Relaxed structures: amorphous Fe57B20Hf13W10

A learned potential made each cell by melting and quenching, and DFT then relaxed it at 0 K.

A cell of the glass, with its volume free (20 B, 57 Fe, 13 Hf and 10 W atoms), relaxed in r2SCAN:
100
Lattice="10.6688 0 0 0 10.6688 0 0 0 10.6688" pbc="T T T"
Fe 2.473 4.248 0.104
B 3.057 0.767 0.175
Fe 6.833 2.303 0.17
B 4.746 4.793 0.24
Fe 3.201 9.436 0.2
W 9.054 1.118 0.41
Hf 3.459 6.754 0.395
Fe 5.2 0.397 0.625
Hf 0.085 5.423 0.592
Hf 7.401 8.872 0.819
Fe 8.189 6.254 1.255
Fe 6.411 4.324 1.415
Hf 0.852 10.652 1.398
Fe 0.303 2.646 1.457
Fe 8.722 3.435 1.625
Fe 2.683 2.223 1.666
Fe 4.931 8.94 1.717
W 10.17 7.949 1.874
Fe 3.969 4.466 2.134
Fe 3.349 0.092 2.246
Fe 7.136 0.914 2.191
Fe 2.163 8.389 2.26
Fe 8.97 10.047 2.389
Fe 5.005 2.346 2.64
Fe 1.472 4.264 2.601
B 9.652 1.356 2.682
B 5.204 0.123 2.937
Hf 5.705 6.799 2.881
B 5.733 4.401 3.342
B 2.909 3.124 3.514
Fe 1.232 1.6 3.636
Hf 8.229 5.275 3.59
Fe 8.494 7.902 3.632
Fe 6.723 9.516 3.566
B 2.009 10.1 3.588
Fe 7.128 2.937 3.656
Fe 0.023 6.004 3.781
Fe 9.877 3.053 3.856
Hf 2.692 6.215 3.925
B 6.091 1.051 4.136
Fe 3.949 8.958 4.07
Fe 1.083 8.159 4.371
Fe 8.195 1.12 4.611
Hf 10.274 10.246 4.614
Fe 4.263 4.111 4.728
Hf 3.675 1.137 4.765
B 6.937 7.054 4.996
B 5.849 8.418 5.141
W 1.497 3.632 5.242
B 9.939 7.68 5.247
B 10.028 4.585 5.421
Fe 6.359 5.076 5.362
Fe 4.699 6.741 5.571
Fe 2.148 9.873 5.565
Fe 8.131 8.777 5.821
Fe 6.141 10.418 5.802
Fe 8.208 3.715 5.862
W 6.013 2.401 6.021
Fe 0.649 6.162 6.125
Fe 8.619 6.326 6.086
Fe 10.073 2.32 6.175
Fe 2.49 7.663 6.413
Fe 2.951 5.317 6.593
B 4.934 4.593 6.796
Fe 4.405 8.992 6.755
Fe 8.328 0.164 6.955
W 1.5 1.133 6.984
W 3.484 2.875 7.062
Fe 6.476 7.548 7.121
Hf 10.661 8.624 7.49
B 2.278 9.714 7.505
B 6.381 0.885 7.589
Fe 6.756 4.835 7.839
B 6.24 9.822 7.826
Fe 1.503 3.895 8.025
Hf 9.792 4.949 7.975
Fe 4.399 6.67 8.044
B 10.645 2.479 8.137
Hf 8.133 2.467 8.31
B 7.884 6.495 8.382
Hf 4.097 0.408 8.529
Fe 5.528 2.617 8.505
Fe 7.959 8.709 8.607
Fe 10.06 0.591 8.695
Fe 1.949 6.125 8.677
Fe 2.906 8.357 8.763
Fe 4.109 4.564 8.937
B 0.148 6.735 9.071
Fe 1.515 10.315 9.34
Fe 7.098 0.236 9.493
W 5.271 8.714 9.51
W 1.665 2.077 9.735
B 6.036 4.107 9.899
Fe 9.094 7.127 9.932
Fe 10.094 3.122 10.002
Fe 8.158 4.61 10.109
W 6.319 6.417 10.054
Fe 9.628 9.557 10.27
W 0.991 8.124 10.448
Fe 4.415 2.655 10.637

A cell of the glass, with its volume free (20 B, 57 Fe, 13 Hf and 10 W atoms), relaxed in r2SCAN:
100
Lattice="10.6643 0 0 0 10.6643 0 0 0 10.6643" pbc="T T T"
Fe 7.663 6.361 0.138
Fe 1.555 9.389 0.102
Fe 3.334 7.831 0.189
B 3.053 5.217 0.361
Fe 3.825 1.586 0.648
Hf 8.304 1.27 0.682
Fe 9.931 5.821 1.004
Fe 5.743 0.192 1.242
Fe 10.489 2.85 1.192
B 3.455 10.144 1.161
W 5.905 2.969 1.25
Fe 5.501 5.674 1.272
W 1.632 1.06 1.479
Fe 8.189 4.019 1.527
Fe 0.881 7.644 1.473
Fe 1.267 4.742 1.671
Fe 3.565 3.77 1.779
Fe 4.797 8.605 1.794
Fe 7.692 9.374 1.763
B 6.693 7.51 1.897
Fe 10.412 9.861 1.888
Fe 9.327 7.593 2.44
Hf 3.042 6.445 2.624
Fe 2.248 9.27 2.628
Fe 7.679 5.905 2.748
B 8.93 0.264 2.842
B 3.181 2.034 2.959
B 0.361 6.34 3.01
B 7.194 2.889 3.095
Fe 4.227 0.071 3.188
Fe 9.969 4.595 3.211
Fe 6.981 0.812 3.309
Fe 9.183 2.305 3.272
Fe 5.675 4.556 3.449
Fe 5.11 2.257 3.463
Fe 5.459 7.049 3.527
B 2.288 0.722 3.627
W 1.122 2.76 3.584
B 7.569 7.735 3.632
B 3.983 8.582 3.736
Fe 6.16 9.306 3.696
Fe 3.199 4.029 4.143
Fe 0.633 8.159 4.129
Fe 8.835 9.31 4.082
W 0.257 0.285 4.225
B 8.64 0.727 4.524
Fe 7.952 4.294 4.452
Fe 1.251 5.308 4.754
B 5.438 0.488 4.965
Fe 2.773 9.84 5.009
Fe 2.705 7.402 5.125
B 4.917 3.474 5.171
Fe 6.855 6.365 5.224
Hf 9.383 6.489 5.182
Fe 6.849 2.313 5.349
Fe 4.44 5.688 5.336
W 3.413 1.711 5.413
B 7.599 8.303 5.372
B 1.781 3.314 5.695
B 6.24 4.452 5.678
Hf 9.965 3.257 5.796
Hf 5.093 8.489 5.944
W 7.28 10.357 6.085
Fe 9.382 0.889 6.338
B 1.459 8.845 6.262
Fe 9.919 8.959 6.264
W 0.959 0.386 6.8
Fe 0.811 6.938 6.812
Fe 7.853 4.743 7.049
Hf 2.773 5.002 7.142
Fe 5.786 6 7.234
W 5.172 0.579 7.361
Fe 3.079 9.992 7.409
Hf 5.177 3.348 7.563
Fe 3 7.598 7.575
Fe 2.419 2.419 7.717
Fe 0.396 4.609 7.728
Hf 7.578 7.868 7.811
Hf 7.858 1.988 8.064
Fe 9.257 10.26 8.312
Fe 0.003 2.177 8.371
Fe 9.63 6.441 8.351
Fe 0.784 8.929 8.365
Fe 4.966 8.651 8.537
B 7.511 5.673 8.835
B 3.778 1.845 9.176
B 2.789 8.933 9.166
Fe 2.07 0.568 9.307
W 6.908 10.27 9.336
Hf 4.901 6.198 9.494
Hf 9.422 4.155 9.712
Hf 1.351 6.381 9.709
Fe 5.775 1.736 9.751
Fe 6.754 3.982 9.776
Fe 4.27 10.364 9.911
W 1.817 3.297 10.142
Fe 4.257 3.761 10.07
Fe 10.552 0.594 10.182
Hf 9.453 8.533 10.394
Fe 6.278 8.32 10.657

A cell of the glass, with its volume free (20 B, 57 Fe, 13 Hf and 10 W atoms), relaxed in r2SCAN:
100
Lattice="10.6607 0 0 0 10.6607 0 0 0 10.6607" pbc="T T T"
B 3.176 7.131 0.022
Fe 2.726 9.289 0.032
Fe 9.228 5.217 0.119
Fe 4.404 5.366 0.055
Fe 9.034 0.038 0.183
Fe 2.628 1.074 0.304
Fe 6.182 2.687 0.549
Fe 3.623 3.242 0.462
Fe 7.6 7.244 0.758
B 4.656 1.35 0.9
Fe 0.221 9.291 0.948
Fe 0.138 1.359 1.221
B 5.981 6.196 1.23
B 8.755 8.901 1.187
Fe 6.8 9.829 1.232
Fe 1.451 3.42 1.526
Fe 1.768 7.653 1.547
B 7.747 3.598 1.558
W 4.649 7.862 1.674
Fe 8.156 1.603 1.822
Fe 4.157 10.335 2.019
Fe 9.864 3.832 2.09
Fe 2.987 5.631 2.195
Fe 1.647 10.537 2.229
Fe 8.061 5.288 2.424
Hf 9.869 7.084 2.432
B 7.704 8.538 2.591
Hf 5.487 4.327 2.674
W 5.976 1.153 2.766
Hf 3.071 2.1 2.852
B 0.755 8.811 3.137
Fe 6.667 6.889 3.227
Hf 9.292 10.335 3.171
Fe 2.899 8.824 3.298
Fe 5.87 9.355 3.547
Fe 0.163 2.049 3.586
Fe 1.162 4.263 3.705
Hf 8.062 2.876 4.17
W 1.567 6.803 4.193
Fe 9.795 5.176 4.346
Fe 3.405 4.453 4.393
B 7.491 5.249 4.433
Fe 4.036 0.189 4.519
Fe 1.245 10.56 4.494
B 8.5 6.717 4.55
Hf 4.485 7.14 4.614
Fe 4.984 2.449 4.682
Fe 7.849 8.595 4.678
Fe 10.196 8.25 4.867
Fe 5.654 4.79 5.357
Hf 6.742 0.309 5.524
Fe 9.888 1.255 5.587
B 1.179 5.144 5.698
Fe 2.841 9.133 5.681
B 9.036 10.046 5.651
Hf 2.056 2.363 5.764
Fe 10.367 3.58 6.021
Fe 7.063 6.648 6.018
B 4.799 9.534 6.146
B 6.275 8.56 6.17
B 4.216 3.556 6.276
Fe 3.262 5.335 6.527
W 8.018 4.401 6.621
W 10.002 6.402 6.609
Fe 6.086 2.789 6.717
Fe 1.9 7.234 6.695
Fe 4.225 0.959 6.949
Hf 0.489 9.665 6.894
Fe 4.578 7.553 7.128
Fe 8.328 8.698 7.086
Fe 0.35 2.09 7.844
Fe 1.22 4.973 7.807
B 6.551 7.646 7.781
Hf 8.648 0.848 7.879
B 6.3 1.271 7.945
W 5.607 5.27 8.007
Fe 3.341 9.286 8.112
W 5.94 9.783 8.126
B 9.791 7.874 8.393
Hf 3.156 3.373 8.533
Fe 9.776 4.166 8.457
Fe 3.274 6.325 8.719
W 8.059 6.28 8.699
Fe 1.954 0.462 8.772
Fe 7.082 3.184 8.773
B 10.369 6.186 8.927
W 1.354 7.849 9.171
Fe 4.784 1.571 9.343
Fe 10.377 9.752 9.255
Fe 7.918 8.856 9.509
B 0.015 0.997 9.724
B 5.261 3.769 9.709
W 5.452 7.488 9.81
Fe 6.915 0.797 10.026
Fe 1.015 2.804 9.962
Hf 9.02 2.668 10.356
Fe 4.864 10.081 10.396
Fe 9.789 7.522 10.478
Fe 6.848 4.931 10.627
Hf 1.334 5.41 10.626

A cell of the glass, with its volume free (20 B, 57 Fe, 13 Hf and 10 W atoms), relaxed in r2SCAN:
100
Lattice="10.6672 0 0 0 10.6672 0 0 0 10.6672" pbc="T T T"
Fe 1.576 0.481 0.146
Hf 7.274 6.514 0.169
W 3.183 4.289 0.386
B 5.436 4.567 0.466
Fe 4.635 6.593 0.672
B 6.164 2.884 0.811
B 1.136 8.066 0.828
Fe 8.601 0.226 1.249
Fe 8.374 2.858 1.331
B 5.725 8.207 1.431
Hf 3.257 9.26 1.395
Fe 5.869 10.372 1.449
Hf 0.146 4.176 1.544
Fe 2.187 6.396 1.458
Fe 0.041 1.476 1.694
Fe 2.334 2.279 1.799
Fe 0.104 9.752 1.783
Fe 6.68 4.452 2.104
B 4.589 5.189 2.112
Fe 10.286 7.425 2.07
Fe 8.731 5.766 2.211
W 7.973 8.473 2.153
Fe 4.648 3.101 2.274
W 6.713 1.651 2.826
Fe 4.051 7.164 2.95
Fe 6.398 6.708 3.044
B 8.476 3.917 3.086
Fe 1.918 0.367 3.241
Fe 4.355 0.747 3.168
W 2.661 4.533 3.174
Fe 1.737 8.187 3.17
Fe 5.647 9.227 3.402
Fe 0.667 5.996 3.458
Fe 9.281 2.173 3.584
B 10.462 0.458 3.683
B 3.149 2.396 3.753
B 7.577 5.233 3.869
W 8.168 10.288 3.965
Fe 10.346 9.075 4.074
Fe 5.096 4.959 4.241
Fe 8.828 7.132 4.323
B 4.887 2.634 4.388
B 7.083 8.164 4.431
Fe 7.019 3.399 4.583
W 9.703 4.838 4.734
B 5.229 7.529 4.668
Hf 0.867 2.508 4.811
B 7.987 1.646 4.9
Hf 3.509 9.342 4.872
Fe 3.19 6.363 4.995
B 1.435 4.954 5.117
Fe 1.162 10.399 5.427
Fe 3.366 1.364 5.575
Hf 6.008 0.771 5.701
Fe 3.13 3.8 5.708
Hf 0.84 7.338 5.674
Fe 9.627 0.66 5.933
Hf 6.808 6.081 6.019
Fe 6.068 8.864 6.034
W 8.451 8.88 6.253
B 4.415 5.315 6.392
Fe 5.415 3.465 6.461
Hf 8.57 3.233 6.755
Fe 0.455 4.715 6.954
Fe 9.3 6.454 6.972
W 4.354 7.531 6.95
Fe 0.06 9.333 7.168
Fe 2.482 5.842 7.287
Fe 4.127 10.103 7.558
Fe 4.633 1.645 7.847
Fe 2.293 8.576 7.8
Hf 1.766 0.703 7.953
Fe 0.216 2.761 8.07
B 6.577 3.847 8.091
Fe 2.907 3.385 8.19
Fe 6.495 10.236 8.188
Fe 7.053 1.841 8.299
Fe 0.485 7.032 8.343
B 9.401 8.288 8.31
Fe 7.749 5.453 8.411
Fe 7.3 7.825 8.353
W 8.944 10.492 8.735
Hf 4.977 5.559 8.802
Fe 9.8 4.677 9.193
B 9.134 6.791 9.176
Fe 1.514 4.997 9.427
Fe 5.09 3.153 9.55
B 2.856 9.823 9.569
Hf 4.969 8.586 9.676
Fe 2.589 7.26 9.849
Fe 0.874 9.165 9.772
W 9.513 2.09 9.979
Fe 7.372 3.784 10.008
Fe 1.411 2.694 10.118
Fe 6.902 1.194 10.496
Fe 9.397 8.536 10.451
Fe 7.216 9.374 10.535
Hf 4.106 1.086 10.591
Fe 0.034 6.491 10.636
B 10.221 10.643 10.609
